Relaxed point defects in Cu2HgSnTeSe3 (Cm)

Each is one defect in a periodic cell, named by the atoms that it adds and removes. Nearby atoms may have rearranged, and its site needn't be the most stable one. Unless it was free, the lattice is the bulk crystal's, which may come from another functional.

Hg in place of one Te atom (Cu12Hg7Se18Sn6Te5, charge -2), relaxed in r2SCAN+rVV10:
48
Lattice="-4.1594 -8.3806 5.8129 4.1594 -8.3806 -5.8129 8.4329 -4.1903 5.8375" pbc="T T T"
Sn 2.447 -8.361 -3.002
Hg 5.635 -8.354 -2.647
Se 4.104 -12.563 -1.356
Hg 4.048 -8.394 -0.328
Cu 0.089 -10.346 -0.087
Cu 8.357 -10.27 -0.099
Cu 0.067 -6.444 -0.084
Cu 4.078 -14.517 0.047
Cu 4.306 -10.935 0.308
Cu 4.355 -5.843 0.295
Se 10.435 -14.549 1.093
Se 10.43 -10.548 1.089
Se 2.013 -14.714 1.243
Se 6.208 -14.728 1.21
Se 2.132 -10.554 1.211
Se 2.158 -6.287 1.169
Se 6.386 -10.5 1.302
Se 6.435 -6.324 1.291
Se 2.014 -2.026 1.272
Sn 1.899 -4.165 2.712
Sn 1.945 -12.644 2.784
Hg 2.144 -8.413 2.836
Sn 6.21 -8.414 2.848
Sn 6.156 -16.748 2.852
Hg 6.441 -12.703 3.001
Se 4.105 -16.704 4.374
Se 8.62 -12.583 4.388
Te 8.387 -16.761 4.492
Te 4.12 -12.574 4.541
Se -0.036 -12.537 4.499
Se 4.23 -8.39 4.536
Te 8.398 -8.382 4.534
Te 4.032 -4.151 4.526
Te -0.058 -8.358 4.552
Cu 8.407 -18.951 5.798
Cu 4.335 -14.806 5.774
Cu 4.13 -6.354 5.803
Cu 8.424 -6.168 5.801
Cu -0.074 -10.562 5.884
Cu 4.23 -10.391 5.867
Se 6.427 -14.624 6.985
Se 6.391 -10.558 6.982
Se 2.097 -10.401 7.025
Hg 6.353 -16.87 8.522
Hg 6.315 -8.273 8.475
Sn 6.261 -12.589 8.583
Hg 2.108 -12.499 8.713
Se 4.29 -12.557 10.261

Hg in place of one Te atom (Cu12Hg7Se18Sn6Te5, charge -4), loosely relaxed in r2SCAN+rVV10:
48
Lattice="-4.1594 -8.3806 5.8129 4.1594 -8.3806 -5.8129 8.4329 -4.1903 5.8375" pbc="T T T"
Sn 2.518 -8.357 -2.89
Hg 5.655 -8.443 -2.712
Se 4.139 -12.61 -1.455
Hg 4.309 -8.377 -0.235
Cu 8.43 -10.316 -0.1
Cu -0.004 -14.704 0.033
Cu 4.094 -14.534 -0.004
Cu 0.106 -10.356 0.006
Cu 4.325 -5.719 0.249
Cu 4.338 -11.03 0.267
Se 2.125 -6.278 1.104
Se 10.432 -14.518 1.17
Se 6.48 -10.819 1.206
Se 10.469 -10.57 1.16
Se 2.198 -10.532 1.208
Se 6.465 -6.039 1.208
Se 1.961 -2.131 1.159
Se 2.064 -14.676 1.251
Se 6.146 -14.695 1.285
Sn 5.713 -8.448 2.414
Sn 2.004 -4.196 2.683
Sn 6.123 -16.747 2.845
Sn 1.998 -12.607 2.789
Hg 10.288 -8.479 2.783
Hg 2.298 -8.355 2.897
Hg 6.542 -12.669 3.064
Te 8.04 -8.41 4.313
Se 4.131 -16.706 4.441
Se -0.086 -12.487 4.38
Te 8.367 -16.739 4.506
Se 8.674 -12.599 4.487
Te 4.181 -12.5 4.521
Te -0.009 -8.379 4.521
Te 4.115 -4.203 4.503
Se 4.212 -8.333 4.744
Cu 8.44 -10.543 5.674
Cu 8.326 -6.3 5.711
Cu 4.325 -14.747 5.769
Cu -0.069 -10.576 5.858
Cu 4.178 -10.371 5.945
Cu 4.108 -6.309 5.964
Se 6.413 -14.624 7.005
Se 6.36 -10.577 6.996
Se 2.038 -10.424 7.086
Hg 6.301 -8.303 8.476
Sn 6.276 -12.601 8.613
Hg 2.246 -12.524 8.788
Se 4.368 -12.544 10.376

Hg in place of one Te atom (Cu12Hg7Se18Sn6Te5, charge -1, atomic moments summing to 0.7 μB), relaxed in r2SCAN+rVV10:
48
Lattice="-4.1594 -8.3806 5.8129 4.1594 -8.3806 -5.8129 8.4329 -4.1903 5.8375" pbc="T T T"
Sn 2.461 -8.368 -3.002
Hg 5.874 -8.363 -2.889
Se 4.102 -12.542 -1.346
Hg 4.347 -8.382 -0.517
Cu 0.048 -10.32 -0.059
Cu 8.32 -10.287 -0.063
Cu 4.086 -14.514 0.04
Cu 4.255 -10.877 0.31
Cu 4.292 -5.876 0.312
Se 10.425 -14.56 1.118
Se 10.409 -10.563 1.1
Se 6.2 -14.723 1.216
Se 1.985 -14.612 1.205
Se 2.092 -10.546 1.221
Se 2.109 -6.271 1.194
Se 1.998 -2.141 1.228
Se 6.345 -10.502 1.321
Se 6.392 -6.318 1.308
Sn 6.139 -16.76 2.826
Sn 1.991 -12.6 2.827
Sn 1.934 -4.2 2.785
Hg 2.138 -8.403 2.854
Sn 6.199 -8.412 2.858
Hg 6.501 -12.699 2.992
Se 4.122 -16.71 4.421
Se 8.665 -12.58 4.411
Te 8.343 -16.727 4.499
Se -0.032 -12.589 4.472
Te 4.165 -12.574 4.548
Se 4.22 -8.386 4.538
Te 8.383 -8.391 4.546
Te -0.071 -8.373 4.569
Te 4.062 -4.159 4.554
Cu 8.361 -18.923 5.784
Cu 4.29 -14.785 5.809
Cu 8.467 -10.644 5.765
Cu 4.133 -6.364 5.819
Cu 8.383 -6.165 5.787
Cu -0.064 -10.612 5.852
Cu 4.228 -10.388 5.862
Se 6.395 -14.618 7.003
Se 6.373 -10.552 7
Se 2.088 -10.416 7.014
Hg 6.313 -16.874 8.511
Hg 6.291 -8.282 8.5
Sn 6.248 -12.583 8.601
Hg 2.132 -12.497 8.721
Se 4.289 -12.545 10.291

Hg in place of one Sn atom (Cu12Hg7Se18Sn5Te6, charge -2), loosely relaxed in r2SCAN+rVV10:
48
Lattice="-4.1594 -8.3806 5.8129 4.1594 -8.3806 -5.8129 8.4329 -4.1903 5.8375" pbc="T T T"
Se 4.21 -12.54 -1.366
Te 4.128 -8.387 -1.267
Cu 0.043 -14.801 0.022
Cu 4.218 -14.511 -0.01
Cu 4.208 -10.595 0.03
Cu 0.022 -10.354 0.005
Cu 0.006 -6.395 0.001
Cu 4.206 -6.169 0.015
Cu 0.019 -1.972 0.006
Cu 8.381 -10.386 0.057
Se 6.317 -14.732 1.11
Se 2.136 -14.653 1.233
Se 10.506 -14.613 1.215
Se 10.501 -10.583 1.214
Se 2.111 -10.531 1.241
Se 2.102 -6.223 1.217
Se 2.103 -2.129 1.221
Se 6.29 -10.455 1.261
Se 6.28 -6.318 1.256
Hg 6.244 -16.788 2.816
Hg 6.32 -12.753 2.76
Sn 2.04 -12.601 2.808
Sn 10.406 -12.595 2.841
Sn 6.207 -8.384 2.79
Sn 2.043 -4.169 2.81
Hg 2.162 -8.39 2.867
Hg 2.302 -16.754 2.956
Se 0.033 -12.585 4.45
Te 4.187 -12.582 4.548
Se 8.42 -12.566 4.501
Se 4.28 -8.375 4.508
Te 8.363 -8.371 4.549
Te 4.202 -4.175 4.53
Se 4.281 -16.773 4.609
Te 8.36 -16.771 4.639
Te -0.045 -8.372 4.563
Cu 0.029 -10.612 5.806
Cu 4.269 -10.371 5.817
Cu 4.263 -6.379 5.806
Cu 4.214 -14.772 5.856
Se 2.145 -10.432 6.905
Se 6.34 -14.593 7.025
Se 6.344 -10.525 7.042
Hg 6.376 -16.78 8.607
Sn 6.252 -12.568 8.635
Hg 2.186 -12.396 8.575
Hg 6.281 -8.368 8.712
Se 4.276 -12.572 10.302

Hg in place of one Sn atom (Cu12Hg7Se18Sn5Te6, charge -1, atomic moments summing to 0.8 μB), loosely relaxed in r2SCAN+rVV10:
48
Lattice="-4.1594 -8.3806 5.8129 4.1594 -8.3806 -5.8129 8.4329 -4.1903 5.8375" pbc="T T T"
Se 4.201 -12.542 -1.367
Te 4.128 -8.392 -1.261
Cu 0.055 -14.806 0.032
Cu 4.228 -14.506 -0.011
Cu 4.212 -10.602 0.03
Cu 0.031 -10.354 0.01
Cu 0.005 -6.403 -0.002
Cu 4.209 -6.172 0.014
Cu 0.02 -1.967 0.004
Cu 8.378 -10.373 0.071
Se 6.318 -14.725 1.109
Se 2.144 -14.648 1.235
Se 10.505 -14.61 1.215
Se 10.505 -10.579 1.215
Se 2.115 -10.527 1.242
Se 2.103 -6.225 1.212
Se 2.102 -2.131 1.222
Se 6.287 -10.451 1.262
Se 6.281 -6.322 1.254
Hg 6.261 -16.783 2.815
Hg 6.32 -12.738 2.763
Sn 2.032 -12.595 2.812
Sn 10.407 -12.595 2.843
Sn 6.221 -8.382 2.802
Sn 2.034 -4.173 2.808
Hg 2.286 -16.758 2.937
Hg 2.151 -8.379 2.86
Se 0.027 -12.585 4.458
Se 8.418 -12.572 4.497
Se 4.274 -8.374 4.499
Te 4.201 -4.164 4.537
Se 4.273 -16.781 4.589
Te 8.364 -16.775 4.641
Te 4.189 -12.595 4.557
Te -0.049 -8.371 4.565
Te 8.372 -8.372 4.554
Cu 0.033 -10.613 5.808
Cu 4.264 -10.371 5.814
Cu 4.26 -6.378 5.806
Cu 4.213 -14.797 5.86
Se 2.146 -10.431 6.906
Se 6.343 -14.595 7.022
Se 6.342 -10.526 7.04
Hg 6.375 -16.778 8.606
Sn 6.252 -12.566 8.636
Hg 2.184 -12.407 8.569
Hg 6.278 -8.369 8.703
Se 4.27 -12.566 10.302

Sn in place of one Se atom (Cu12Hg6Se17Sn7Te6, charge -2), loosely relaxed in r2SCAN+rVV10:
48
Lattice="-4.1594 -8.3806 5.8129 4.1594 -8.3806 -5.8129 8.4329 -4.1903 5.8375" pbc="T T T"
Se 4.298 -12.447 -1.296
Te 4.259 -8.345 -1.338
Cu 4.048 -6.1 -0.121
Cu 4.257 -14.386 0.091
Cu 4.105 -10.467 0.064
Cu 0.204 -1.95 0.097
Cu 8.325 -10.823 0.389
Se 2.07 -14.413 1.146
Se 1.917 -10.353 1.117
Se 6.426 -14.744 1.158
Se 2.05 -6.13 1.204
Se 10.549 -10.745 1.317
Se 6.023 -6.248 1.319
Se 6.173 -10.511 1.356
Se 2.193 -1.925 1.436
Sn 6.202 -16.823 2.742
Sn 1.855 -12.362 2.711
Hg -1.841 -4.418 2.731
Sn 6.212 -8.368 2.814
Sn 2.095 -4.063 2.803
Hg 6.304 -12.793 2.909
Sn 10.493 -12.761 2.907
Hg 2.007 -8.26 2.871
Hg 2.726 -15.792 3.329
Te 8.502 -16.904 4.339
Se -0.105 -12.443 4.418
Se 4.234 -8.409 4.442
Se 8.44 -12.576 4.489
Te 4.023 -12.431 4.463
Te 4.27 -4.299 4.508
Te 8.379 -8.319 4.555
Te -0.01 -8.237 4.723
Sn 4.48 -17.06 4.963
Cu 8.29 -14.71 5.597
Cu 3.685 -14.612 5.656
Cu 8.419 -19.016 5.791
Cu 8.434 -10.554 5.793
Cu 4.397 -6.488 5.827
Cu -0.001 -10.527 5.884
Cu 4.337 -10.311 5.858
Se 5.926 -15.151 6.35
Se 6.387 -10.708 7.014
Se 2.202 -10.487 6.952
Se 6.463 -6.332 7.038
Hg 6.261 -16.756 8.475
Sn 6.524 -13.01 8.472
Hg 2.469 -12.424 8.768
Se 4.546 -12.611 10.304

Sn in place of one Te atom (Cu12Hg6Se18Sn7Te5, charge -2), loosely relaxed in r2SCAN+rVV10:
48
Lattice="-4.1594 -8.3806 5.8129 4.1594 -8.3806 -5.8129 8.4329 -4.1903 5.8375" pbc="T T T"
Sn 2.203 -8.394 -2.901
Hg 5.95 -8.387 -2.818
Se 4.155 -12.632 -1.279
Sn 4.102 -8.38 -0.889
Cu 8.428 -10.359 -0.064
Cu 0.078 -6.43 -0.068
Cu -0.004 -14.765 0.036
Cu 4.286 -10.687 0.002
Cu 0.061 -10.335 -0.02
Cu 4.351 -6.059 -0.014
Cu 0.012 -1.963 0.005
Cu 4.189 -14.611 0.059
Se 2.192 -10.543 1.129
Se 2.236 -6.25 1.066
Se 6.296 -14.748 1.206
Se 2.093 -14.635 1.222
Se 10.471 -14.565 1.173
Se 10.466 -10.583 1.208
Se 6.369 -10.457 1.205
Se 6.402 -6.323 1.235
Se 2.08 -2.127 1.224
Hg 2.155 -8.374 2.71
Sn 1.898 -4.24 2.733
Sn 6.231 -16.754 2.847
Sn 1.924 -12.561 2.772
Sn 6.226 -8.402 2.795
Hg 6.339 -12.595 2.857
Se 4.243 -16.745 4.443
Se 8.451 -12.589 4.418
Te 4.114 -12.573 4.516
Te 0.003 -8.377 4.484
Se 4.239 -8.387 4.461
Te 4.089 -4.193 4.489
Te 8.395 -16.758 4.554
Se 0.011 -12.467 4.55
Te 8.373 -8.368 4.553
Cu 4.321 -14.782 5.795
Cu 4.277 -10.369 5.814
Cu 4.215 -6.393 5.792
Cu 0.043 -10.505 5.92
Se 6.398 -14.618 7.035
Se 6.396 -10.531 6.999
Se 2.179 -10.397 7.037
Hg 6.408 -16.847 8.631
Sn 6.266 -12.562 8.607
Hg 6.4 -8.303 8.6
Hg 2.176 -12.551 8.685
Se 4.319 -12.544 10.316

Sn in place of one Te atom (Cu12Hg6Se18Sn7Te5, charge -1, atomic moments summing to 0.7 μB), loosely relaxed in r2SCAN+rVV10:
48
Lattice="-4.1594 -8.3806 5.8129 4.1594 -8.3806 -5.8129 8.4329 -4.1903 5.8375" pbc="T T T"
Sn 2.203 -8.39 -2.919
Hg 5.952 -8.377 -2.832
Se 4.172 -12.565 -1.356
Sn 4.129 -8.389 -0.88
Cu 8.444 -10.323 -0.052
Cu 0.057 -6.438 -0.075
Cu 0.009 -14.773 0.011
Cu 4.189 -14.54 0.003
Cu 0.063 -10.331 -0.048
Cu 0.016 -1.968 -0.002
Cu 4.277 -10.731 0.126
Cu 4.321 -6.045 0.116
Se 6.29 -14.742 1.182
Se 2.108 -14.636 1.193
Se 10.478 -14.553 1.17
Se 2.137 -10.559 1.191
Se 10.487 -10.583 1.194
Se 6.384 -10.45 1.219
Se 6.412 -6.329 1.243
Se 2.157 -6.228 1.153
Se 2.097 -2.123 1.204
Sn 6.224 -16.755 2.819
Sn 1.982 -12.612 2.786
Hg 2.147 -8.382 2.773
Sn 6.229 -8.399 2.814
Sn 1.979 -4.176 2.756
Hg 6.339 -12.632 2.853
Se 4.246 -16.737 4.42
Se 8.456 -12.582 4.403
Te 8.393 -16.76 4.543
Se 0.018 -12.554 4.487
Te 4.13 -12.563 4.534
Te -0.021 -8.373 4.524
Se 4.244 -8.389 4.476
Te 4.12 -4.18 4.523
Te 8.372 -8.37 4.558
Cu 4.327 -14.789 5.782
Cu 4.271 -10.362 5.834
Cu 4.223 -6.395 5.797
Cu 0.034 -10.575 5.85
Se 6.405 -14.616 7.014
Se 6.391 -10.543 7
Se 2.157 -10.405 7.015
Hg 6.353 -16.83 8.588
Sn 6.267 -12.575 8.606
Hg 6.347 -8.312 8.555
Hg 2.181 -12.525 8.678
Se 4.312 -12.556 10.304

Sn in place of one Cu atom (Cu11Hg6Se18Sn7Te6, charge +3), loosely relaxed in r2SCAN+rVV10:
48
Lattice="-4.1594 -8.3806 5.8129 4.1594 -8.3806 -5.8129 8.4329 -4.1903 5.8375" pbc="T T T"
Hg 6.29 -8.679 -2.842
Se 4.228 -12.551 -1.304
Te 4.121 -8.333 -1.205
Sn 0.013 -14.759 0.002
Cu 4.229 -14.538 0.007
Cu 4.225 -10.57 0.004
Cu 8.386 -10.353 -0.018
Cu 0.024 -6.431 0.012
Cu 0.001 -2.026 0.035
Cu 0.042 -10.292 0.097
Cu 4.233 -6.141 0.079
Se 6.306 -14.71 1.205
Se 10.479 -14.63 1.192
Se 2.138 -10.51 1.203
Se 6.317 -10.414 1.195
Se 6.34 -6.365 1.193
Se 2.11 -6.234 1.192
Se 2.114 -2.205 1.179
Se 2.231 -14.646 1.373
Se 10.371 -10.501 1.368
Sn 6.123 -16.783 2.721
Hg -1.841 -4.25 2.705
Hg 6.105 -4.178 2.673
Hg 6.344 -12.532 2.811
Sn 6.223 -8.385 2.804
Hg 2.153 -8.34 2.834
Sn 2.024 -4.231 2.811
Sn 10.432 -12.695 2.888
Sn 2.03 -12.453 2.87
Hg -2.021 -12.329 2.958
Te 8.407 -16.579 4.412
Se 4.278 -16.749 4.512
Se 0.071 -12.581 4.522
Te 4.193 -12.585 4.544
Se 8.433 -12.584 4.494
Se 4.256 -8.37 4.465
Te -0.018 -8.383 4.58
Te 8.351 -8.413 4.57
Te 4.155 -4.201 4.584
Cu 4.281 -10.358 5.744
Cu 4.249 -14.772 5.811
Cu 0.068 -10.599 5.829
Cu 4.226 -6.424 5.818
Se 6.336 -14.599 6.993
Se 6.335 -10.54 6.966
Se 2.197 -10.42 6.95
Sn 6.374 -12.548 8.568
Se 4.25 -12.715 10.179

Sn in place of one Cu atom (Cu11Hg6Se18Sn7Te6, charge +1), loosely relaxed in r2SCAN+rVV10:
48
Lattice="-4.1594 -8.3806 5.8129 4.1594 -8.3806 -5.8129 8.4329 -4.1903 5.8375" pbc="T T T"
Te 4.114 -8.309 -1.357
Se 4.271 -12.498 -1.334
Cu 4.581 -14.47 -0.051
Cu 4.123 -10.492 -0.051
Cu 8.136 -10.324 -0.127
Cu 0.025 -10.545 0.032
Cu 4.185 -6.152 -0.021
Cu 0.056 -2.018 -0.003
Sn -0.004 -15.381 0.422
Se 6.276 -6.418 1.135
Se 2.094 -10.447 1.221
Se 6.16 -10.431 1.209
Se 2.099 -6.182 1.157
Se 2.149 -2.083 1.17
Se 6.52 -14.743 1.297
Se 10.581 -14.627 1.271
Se 2.59 -14.402 1.31
Se 10.001 -10.475 1.389
Sn 2.02 -4.139 2.749
Hg 2.185 -16.666 2.791
Hg 6.313 -12.544 2.85
Sn 6.223 -8.393 2.8
Hg 2.167 -8.276 2.827
Sn 6.238 -16.806 2.851
Sn 10.288 -12.597 2.866
Hg -2.049 -12.451 2.936
Sn 2.14 -12.419 2.873
Hg -2.031 -4.227 2.895
Se 4.248 -16.702 4.491
Se 0.102 -12.546 4.469
Se 4.265 -8.324 4.474
Te 4.147 -4.191 4.528
Se 8.391 -12.725 4.575
Te 8.327 -8.455 4.607
Te -0.028 -8.307 4.556
Te 8.376 -16.993 4.67
Te 4.217 -12.512 4.669
Cu 8.448 -10.698 5.807
Cu 0.064 -10.546 5.756
Cu 4.303 -10.266 5.836
Cu 4.397 -6.383 5.833
Cu 4.257 -14.764 5.862
Se 2.171 -10.353 6.946
Se 6.362 -14.645 7.013
Se 6.379 -10.489 7.029
Hg 1.917 -12.56 8.373
Sn 6.346 -12.565 8.547
Se 4.182 -12.903 9.898

Sn in place of one Hg atom (Cu12Hg5Se18Sn7Te6, charge +2), loosely relaxed in r2SCAN+rVV10:
48
Lattice="-4.1594 -8.3806 5.8129 4.1594 -8.3806 -5.8129 8.4329 -4.1903 5.8375" pbc="T T T"
Se 4.2 -12.561 -1.31
Te 4.128 -8.364 -1.298
Cu 0.025 -14.783 -0.007
Cu 4.212 -14.555 0.012
Cu 4.229 -10.573 0.017
Cu 0.019 -10.34 0.002
Cu 8.4 -10.335 0.017
Cu 0.002 -6.405 -0.002
Cu 4.223 -6.161 0.019
Cu 0.02 -1.966 0.002
Se 2.109 -14.653 1.242
Se 6.314 -14.721 1.212
Se 10.514 -14.633 1.205
Se 2.11 -10.539 1.182
Se 10.51 -10.506 1.19
Se 6.314 -10.391 1.229
Se 6.298 -6.347 1.224
Se 2.103 -6.222 1.178
Se 2.104 -2.124 1.239
Sn 10.361 -12.568 2.736
Sn 2.206 -16.775 2.807
Sn 6.294 -16.783 2.753
Hg 6.368 -12.561 2.828
Hg 2.175 -8.372 2.836
Sn 6.24 -8.364 2.837
Sn 2.05 -12.504 2.864
Sn 2.041 -4.261 2.864
Se 4.243 -16.743 4.464
Se 0.038 -12.569 4.483
Se 8.483 -12.562 4.504
Te -0.032 -8.375 4.522
Se 4.26 -8.378 4.492
Te 8.366 -16.75 4.589
Te 4.205 -12.569 4.574
Te 8.383 -8.374 4.584
Te 4.197 -4.18 4.582
Cu 4.233 -14.779 5.85
Cu 0.037 -10.577 5.808
Cu 4.258 -10.353 5.831
Cu 4.253 -6.406 5.827
Se 6.347 -14.616 7.006
Se 6.344 -10.535 7.023
Se 2.146 -10.441 6.999
Hg 6.359 -16.739 8.646
Hg 2.201 -12.572 8.649
Sn 6.246 -12.576 8.612
Hg 6.38 -8.409 8.652
Se 4.297 -12.566 10.305

Hg in place of one Cu atom (Cu23Hg13Se36Sn12Te12, charge +1), relaxed in r2SCAN+rVV10:
96
Lattice="-12.6303 0 -5.8458 0.0761 -8.3806 11.6423 0.0761 8.3806 11.6423" pbc="T T T"
Hg -10.462 -0.119 -2.964
Se -8.359 -0.005 -1.319
Te -4.264 -0.023 -1.266
Cu -8.382 -2.005 -0.008
Cu -8.402 1.982 0.003
Se -6.291 -2.174 1.197
Se -10.486 -2.014 1.16
Se -10.498 2.026 1.187
Se -6.329 2.156 1.208
Hg -10.306 -4.203 2.695
Sn -10.561 -0.002 2.796
Hg -6.253 -0.014 2.789
Sn -2.195 -0.045 2.846
Hg -10.43 4.196 2.772
Se -12.545 0.031 4.449
Se -8.316 -4.174 4.474
Te -4.197 -4.188 4.534
Te -8.42 0.007 4.534
Se -4.169 -0.01 4.495
Se -8.35 4.188 4.474
Te -0.031 0.006 4.565
Te -4.245 4.181 4.571
Hg -12.528 -6.377 5.726
Cu -8.251 -6.168 5.772
Cu -8.349 -2.187 5.812
Cu 0.039 -2.199 5.836
Cu -4.158 -1.991 5.823
Cu -4.161 1.974 5.831
Cu -8.351 2.209 5.815
Cu 0.039 2.204 5.845
Cu -8.347 6.167 5.811
Cu -12.538 6.313 5.833
Cu -12.537 -1.873 5.876
Se -6.196 -6.35 7.017
Se -10.436 -2.15 7.016
Se -2.065 -2.155 7.012
Se -6.254 -2.029 7.004
Se -6.259 2.024 7.017
Se -10.451 2.164 6.994
Se -2.064 2.162 7.014
Se -10.442 6.191 7.007
Se -6.256 6.359 7.009
Se -10.24 -6.241 7.144
Hg -6.212 -4.178 8.594
Sn -2.175 -4.184 8.606
Hg -10.389 0.034 8.606
Sn -6.321 -0.004 8.627
Hg -2.012 0.009 8.607
Sn -10.518 4.172 8.627
Hg -6.198 4.198 8.596
Sn -2.138 4.182 8.64
Sn -10.495 -4.151 8.661
Te 0.068 -3.948 10.222
Se -12.485 -4.198 10.304
Se -4.116 -4.19 10.31
Se -8.296 -0.014 10.287
Se -12.496 4.211 10.281
Se -4.113 4.178 10.301
Te -8.343 -4.193 10.378
Te -4.171 -0.002 10.363
Te 0.025 4.148 10.357
Te -8.361 4.181 10.351
Cu -4.2 -6.184 11.613
Cu -12.508 -2.205 11.628
Cu -4.121 -2.201 11.641
Cu -8.283 -1.983 11.635
Cu -8.296 1.968 11.611
Cu -12.487 2.212 11.582
Cu -4.118 2.2 11.644
Cu -4.12 6.147 11.649
Cu 0.076 1.978 11.668
Se -6.202 -2.155 12.849
Se -10.392 -2.043 12.795
Se -2.027 -2 12.842
Se -10.403 2.013 12.796
Se -2.023 2.03 12.842
Se -6.217 2.157 12.824
Se -2.019 6.344 12.832
Se -2.204 -6.318 12.984
Sn -10.431 -0.021 14.399
Hg -6.148 0.019 14.432
Sn -6.27 4.18 14.446
Hg -1.95 4.185 14.435
Sn -6.298 -4.188 14.455
Hg -1.973 -4.058 14.525
Sn -2.095 0.02 14.467
Se -4.064 -0.007 16.128
Te -8.322 -0.005 16.176
Te 0.066 -0.009 16.188
Cu -4.049 1.987 17.438
Cu -4.083 -1.986 17.467
Se -1.981 -2.19 18.645
Se -1.946 2.176 18.624
Hg -2.063 0.012 20.163
Sn -6.258 0.001 20.271
Se 0.137 -0.228 21.792

One Cu vacancy (Cu23Hg12Se36Sn12Te12, charge -1), relaxed in r2SCAN+rVV10:
95
Lattice="-12.6303 0 -5.8458 0.0761 -8.3806 11.6423 0.0761 8.3806 11.6423" pbc="T T T"
Hg -10.511 0.127 -3.111
Se -8.414 -0.016 -1.371
Te -4.245 0.021 -1.291
Cu -12.59 -2.225 -0.012
Cu -8.393 -1.993 -0.01
Cu -8.393 1.957 -0.014
Cu -12.581 2.182 -0.034
Se -6.289 -2.155 1.19
Se -10.491 -2.062 1.197
Se -10.492 2.016 1.188
Se -6.301 2.162 1.192
Sn -10.572 -0.018 2.797
Hg -6.232 0.012 2.799
Sn -2.186 0.013 2.8
Hg -10.444 4.193 2.785
Hg -10.563 -4.176 2.87
Se -8.358 -4.206 4.47
Te -4.217 -4.216 4.541
Se -12.54 -0.054 4.472
Te -8.418 -0.009 4.538
Se -4.142 -0.016 4.495
Te -0.022 -0.027 4.534
Se -8.343 4.196 4.483
Te -4.191 4.188 4.53
Cu -12.544 -2.111 5.715
Cu -12.544 6.439 5.72
Cu -8.356 -2.225 5.812
Cu -4.147 -2.013 5.82
Cu -12.547 1.941 5.798
Cu -4.155 1.984 5.818
Cu -8.351 2.202 5.812
Cu -8.36 6.195 5.812
Cu -8.352 -6.163 5.882
Se -10.486 -6.141 6.941
Se -6.24 -6.365 7.029
Se -10.459 -2.171 7.003
Se -2.054 -2.179 7.042
Se -6.254 -2.035 7.007
Se -6.253 2.026 7.02
Se -10.453 2.16 7.005
Se -2.052 2.161 7.014
Se -10.464 6.244 7.005
Se -6.256 6.352 7.007
Sn -10.5 -4.203 8.618
Hg -6.192 -4.189 8.622
Hg -10.412 -0.012 8.596
Sn -6.332 -0.007 8.63
Hg -2.003 0.005 8.616
Sn -10.538 4.207 8.609
Hg -6.204 4.202 8.615
Sn -2.134 4.19 8.636
Sn -2.079 -4.19 8.69
Se -12.502 -4.206 10.267
Se -4.101 -4.214 10.307
Se -8.308 0.001 10.3
Se -12.506 4.169 10.289
Se -4.107 4.188 10.311
Te -8.362 -4.198 10.373
Te -4.177 -0.021 10.369
Te -8.389 4.18 10.351
Te 0.016 4.173 10.385
Te -0.029 -4.416 10.499
Cu -4.109 -2.233 11.647
Cu -8.311 -1.985 11.638
Cu -8.326 1.984 11.647
Cu -4.111 2.193 11.642
Cu -4.113 6.198 11.631
Cu -4.092 -6.176 11.712
Cu -12.512 2.198 11.656
Se -1.97 -6.412 12.79
Se -6.211 -2.162 12.845
Se -2 -2.066 12.829
Se -10.415 -2.04 12.822
Se -6.216 2.167 12.828
Se -2.007 6.356 12.822
Se -10.412 2.027 12.862
Se -2.013 2.01 12.855
Hg -1.963 -4.297 14.378
Hg -6.17 0.009 14.441
Hg -1.969 4.212 14.426
Sn -6.291 -4.192 14.458
Sn -10.515 -0.023 14.456
Sn -2.082 -0.038 14.451
Sn -6.305 4.196 14.452
Se -4.061 -0.008 16.124
Te -8.343 0.02 16.18
Te 0.058 -0.007 16.205
Se -12.412 0.107 16.157
Cu 0.114 -2.231 17.468
Cu -4.074 -1.992 17.466
Cu -4.062 1.965 17.481
Se -1.98 -2.148 18.684
Se -1.983 2.165 18.693
Sn -6.248 -0.011 20.289
Hg -1.825 0.001 20.331
